Relaxed structures from a DFT study of interstitial H in amorphous In-Zn oxide (In:Zn = 1:5)

They can include metastable forms and reference structures, such as a clean host or a free molecule. Learned potentials proposed many of the starting structures, and made any amorphous part.

A periodic cell (HIn12O78Zn60, charge -1), relaxed in r2SCAN:
151
Lattice="12.1805 0 0 0 12.1805 0 0 0 12.1805" pbc="T T T"
Zn 1.151 12.105 0.148
O 4.885 10.537 0.272
O 9.579 1.402 0.464
O 1.1 1.91 0.619
Zn 5.043 2.72 0.781
Zn 8.999 9.106 0.903
Zn 6.653 10.885 0.872
Zn 7.811 1.1 1.144
O 8.718 7.157 1.075
In 1.211 4.14 1.198
O 4.296 0.955 1.307
O 1.094 6.262 1.262
Zn 2.992 6.654 1.338
Zn 10.697 6.933 1.264
O 11.223 3.737 1.366
O 11.063 8.947 1.407
Zn 7.726 4.445 1.517
O 6.798 2.67 1.632
O 3.41 3.635 1.581
O 4.088 8.242 1.571
Zn 3.541 10.158 1.605
O 1.764 10.889 1.574
In 11.206 1.493 1.682
O 6.122 5.655 1.716
Zn 0.917 9.073 1.687
O 7.287 9.302 1.895
Zn 2.679 1.819 1.986
Zn 7.05 7.329 2.193
O 9.443 11.428 2.634
O 6.786 12.048 2.565
Zn 4.68 4.705 2.764
Zn 0.742 11.944 2.894
Zn 4.981 0.251 3.078
Zn 10.502 4.339 3.134
O 10.844 6.302 3.085
Zn 10.711 10.003 3.08
O 8.525 4.177 3.337
O 1.111 4.305 3.347
O 3.41 6.022 3.305
Zn 0.65 6.349 3.32
O 1.658 8.218 3.298
Zn 7.111 2.555 3.527
Zn 3.747 7.938 3.537
O 3.968 10.637 3.508
O 1.937 1.168 3.647
In 7.832 10.456 3.623
O 10.665 2.126 3.78
H 3.09 10.851 3.87
O 0.118 10.503 4.026
Zn 9.549 0.54 4.062
O 7.413 6.925 4.111
O 5.752 3.858 4.18
Zn 9.433 7.079 4.161
O 9.389 9.052 4.204
In 0.524 2.72 4.527
Zn 7.253 5.083 4.63
Zn 2.545 5.149 4.888
O 4.834 0.48 5.047
O 7.957 1.601 4.956
O 11.148 4.164 5.248
O 4.545 8.357 5.217
O 1.006 6.455 5.337
In 1.143 8.739 5.252
Zn 6.485 8.026 5.424
O 6.799 10.06 5.381
Zn 4.827 10.446 5.419
In 9.466 3.001 5.605
O 2.677 3.127 5.613
O 9.976 11.691 5.606
In 2.789 0.869 5.676
Zn 4.643 3.551 5.717
O 2.092 11.003 5.809
In 12.078 11.472 5.93
O 0.531 1.333 6.08
O 9.952 6.954 6.08
Zn 9.786 9.035 6.108
Zn 6.406 0.948 6.158
O 4.042 5.359 6.317
O 8.104 4.465 6.379
O 11.735 9.311 6.484
In 11.699 5.673 6.568
Zn 3.806 7.271 6.704
O 5.62 2.543 7.097
O 2.204 8.325 7.054
O 7.117 7.537 7.166
Zn 2.864 10.173 7.441
Zn 6.961 10.254 7.397
O 4.755 10.467 7.406
In 9.343 0.025 7.533
O 9.993 2.158 7.479
Zn 2.386 3.263 7.615
In 8.662 6.195 7.61
O 7.258 0.051 7.677
Zn 11.973 2.214 7.704
O 2.944 1.198 7.77
Zn 7.166 3.467 7.807
O 0.627 4.061 7.753
O 9.124 9.906 7.807
O 11.418 11.709 7.956
Zn 4.808 5.024 8.166
Zn 11.122 9.855 8.293
O 10.658 5.714 8.421
O 4.429 6.902 8.568
Zn 4.606 1.765 8.654
Zn 1.061 8.335 8.666
O 6.737 5.18 8.86
O 1.626 10.336 8.94
O 3.733 3.625 8.993
Zn 2.021 0.146 9.122
In 6.337 7.505 9.142
O 6.702 9.606 9.292
O 0.58 1.47 9.375
Zn 4.969 10.551 9.385
Zn 9.609 2.432 9.534
O 7.654 2.537 9.462
Zn 0.197 4.827 9.523
O 9.435 0.422 9.703
O 1.329 6.651 9.655
O 8.595 7.32 9.665
O 11.503 8.669 9.675
Zn 8.61 9.403 9.702
Zn 11.454 0.079 9.797
Zn 7.195 0.59 9.844
O 5.181 0.348 9.881
Zn 10.558 7.005 9.883
Zn 3.209 7.208 10.021
O 3.923 9.06 10.328
O 11.009 3.435 10.363
Zn 6.983 3.995 10.539
Zn 3.331 4.288 10.8
Zn 2.247 9.955 10.801
Zn 0.525 2.498 10.968
O 2.554 11.926 10.998
O 1.424 4.219 11.181
O 6.259 7.285 11.289
O 5.246 3.865 11.419
O 9.408 9.886 11.383
Zn 8.172 6.639 11.488
Zn 11.462 9.571 11.526
O 11.649 11.538 11.533
O 11.031 6.255 11.623
Zn 0.803 6.841 11.555
Zn 9.456 11.895 11.626
Zn 4.361 0.086 11.67
O 3.524 6.146 11.653
O 8.319 4.678 11.835
O 7.398 12.112 11.756
Zn 10.284 4.334 11.919
O 1.136 8.79 11.903
Zn 4.988 8.632 11.956
Zn 5.375 5.735 12.115

A periodic cell (HIn12O78Zn60, charge -1), relaxed in HSE06:
151
Lattice="12.1805 0 0 0 12.1805 0 0 0 12.1805" pbc="T T T"
Zn 1.144 12.111 0.153
O 4.879 10.529 0.282
O 9.584 1.383 0.487
O 1.128 1.926 0.599
Zn 5.042 2.725 0.803
Zn 9.007 9.103 0.896
Zn 6.641 10.889 0.879
Zn 7.81 1.091 1.15
O 8.723 7.158 1.059
In 1.196 4.129 1.195
O 4.294 0.957 1.308
O 1.092 6.242 1.261
Zn 2.982 6.646 1.343
Zn 10.699 6.94 1.261
O 11.221 3.721 1.353
O 11.055 8.954 1.417
Zn 7.708 4.439 1.511
O 6.8 2.659 1.648
O 3.411 3.646 1.59
O 4.069 8.239 1.579
Zn 3.541 10.158 1.625
O 1.763 10.889 1.577
In 11.209 1.477 1.692
O 6.116 5.661 1.715
Zn 0.905 9.087 1.689
O 7.297 9.299 1.886
Zn 2.675 1.825 1.98
Zn 7.075 7.32 2.194
O 6.777 12.028 2.572
O 9.421 11.428 2.663
Zn 4.679 4.719 2.779
Zn 0.741 11.955 2.898
Zn 4.977 0.247 3.082
Zn 10.501 4.322 3.125
O 10.843 6.287 3.075
Zn 10.708 10.022 3.092
O 8.522 4.192 3.329
O 1.088 4.277 3.338
O 3.388 6.013 3.318
Zn 0.648 6.328 3.317
O 1.64 8.214 3.306
Zn 7.126 2.591 3.543
Zn 3.727 7.924 3.545
O 3.959 10.641 3.527
In 7.825 10.439 3.61
O 1.954 1.175 3.656
O 10.64 2.148 3.798
H 3.089 10.858 3.894
O 0.121 10.505 4.037
Zn 9.553 0.544 4.079
O 7.429 6.927 4.11
O 5.758 3.883 4.196
Zn 9.451 7.085 4.162
O 9.386 9.054 4.201
In 0.507 2.695 4.506
Zn 7.276 5.089 4.641
Zn 2.53 5.136 4.906
O 4.833 0.499 5.048
O 7.966 1.622 4.968
O 4.56 8.341 5.21
In 1.117 8.725 5.244
O 11.153 4.152 5.265
O 0.992 6.444 5.339
Zn 6.499 8.024 5.426
O 6.808 10.054 5.37
Zn 4.838 10.434 5.414
In 9.479 2.999 5.619
O 2.688 3.125 5.613
O 9.996 11.701 5.62
In 2.793 0.881 5.673
Zn 4.649 3.556 5.726
O 2.09 11.031 5.804
In 12.09 11.476 5.935
O 0.529 1.338 6.068
O 9.973 6.96 6.077
Zn 9.797 9.049 6.098
Zn 6.411 0.962 6.158
O 4.023 5.352 6.336
O 8.133 4.47 6.394
O 11.742 9.318 6.48
In 11.7 5.657 6.562
Zn 3.808 7.273 6.703
O 2.195 8.327 7.022
O 5.628 2.552 7.107
O 7.126 7.499 7.163
Zn 2.855 10.173 7.412
Zn 6.962 10.27 7.393
O 4.75 10.465 7.396
In 9.354 0.025 7.534
O 9.997 2.15 7.478
Zn 2.392 3.266 7.61
In 8.691 6.208 7.594
O 7.277 0.052 7.666
Zn 11.979 2.216 7.696
O 2.942 1.198 7.763
Zn 7.165 3.485 7.815
O 0.632 4.064 7.753
O 9.127 9.907 7.802
O 11.423 11.71 7.954
Zn 4.79 5.031 8.182
Zn 11.114 9.86 8.281
O 10.667 5.727 8.403
O 4.438 6.916 8.566
Zn 4.598 1.763 8.65
Zn 1.065 8.344 8.655
O 6.717 5.173 8.872
O 1.641 10.335 8.928
O 3.725 3.624 9.005
Zn 2.014 0.15 9.122
In 6.35 7.482 9.131
O 6.699 9.578 9.268
O 0.577 1.474 9.376
Zn 4.973 10.534 9.373
Zn 9.608 2.43 9.523
O 7.655 2.539 9.465
Zn 0.21 4.831 9.518
O 9.438 0.422 9.698
O 1.337 6.67 9.653
O 8.6 7.305 9.653
O 11.503 8.676 9.66
Zn 8.601 9.389 9.695
Zn 11.45 0.093 9.793
O 5.18 0.339 9.879
Zn 7.192 0.598 9.852
Zn 10.566 7.011 9.873
Zn 3.221 7.211 10.022
O 3.914 9.065 10.334
O 11.006 3.439 10.352
Zn 6.977 3.987 10.541
Zn 3.33 4.287 10.816
Zn 2.24 9.959 10.796
Zn 0.523 2.512 10.964
O 2.544 11.924 10.998
O 1.418 4.234 11.183
O 6.255 7.282 11.276
O 5.246 3.861 11.433
O 9.404 9.882 11.372
Zn 8.165 6.628 11.48
Zn 11.459 9.576 11.515
O 11.651 11.537 11.521
O 11.033 6.26 11.615
Zn 0.804 6.843 11.555
Zn 9.457 11.895 11.621
Zn 4.347 0.069 11.671
O 3.526 6.15 11.656
O 8.317 4.674 11.836
O 7.399 12.109 11.761
Zn 10.289 4.337 11.908
O 1.128 8.792 11.905
Zn 4.969 8.622 11.959
Zn 5.375 5.735 12.112
